Relaxed surfaces of Mo2C (Pnnm)

Miller indices refer to the conventional cell with roughly a = 5.2 Å, b = 4.7 Å, c = 3.0 Å. A slab's termination, or an adsorbate's site, needn't be the most stable one. Unless it was free, the lattice is the bulk crystal's, which may come from another functional.

A (100) slab (6 C and 12 Mo atoms), relaxed in r2SCAN:
18
Lattice="3.019 0 0 0 4.6941 0 0 0 29.3253" pbc="T T F"
Mo 0 3.582 7.532
C 1.509 2.318 7.979
Mo 0 1.108 8.898
Mo 1.509 3.487 9.917
C 0 0.003 10.723
Mo 1.509 1.221 11.534
Mo 0 3.569 12.547
C 1.509 2.35 13.351
Mo 0 1.137 14.166
Mo 1.509 3.484 15.16
C 0 0.003 15.975
Mo 1.509 1.222 16.779
Mo 0 3.568 17.791
C 1.509 2.35 18.603
Mo 0 1.14 19.409
Mo 1.509 3.455 20.427
C 0 4.665 21.346
Mo 1.509 1.235 21.793
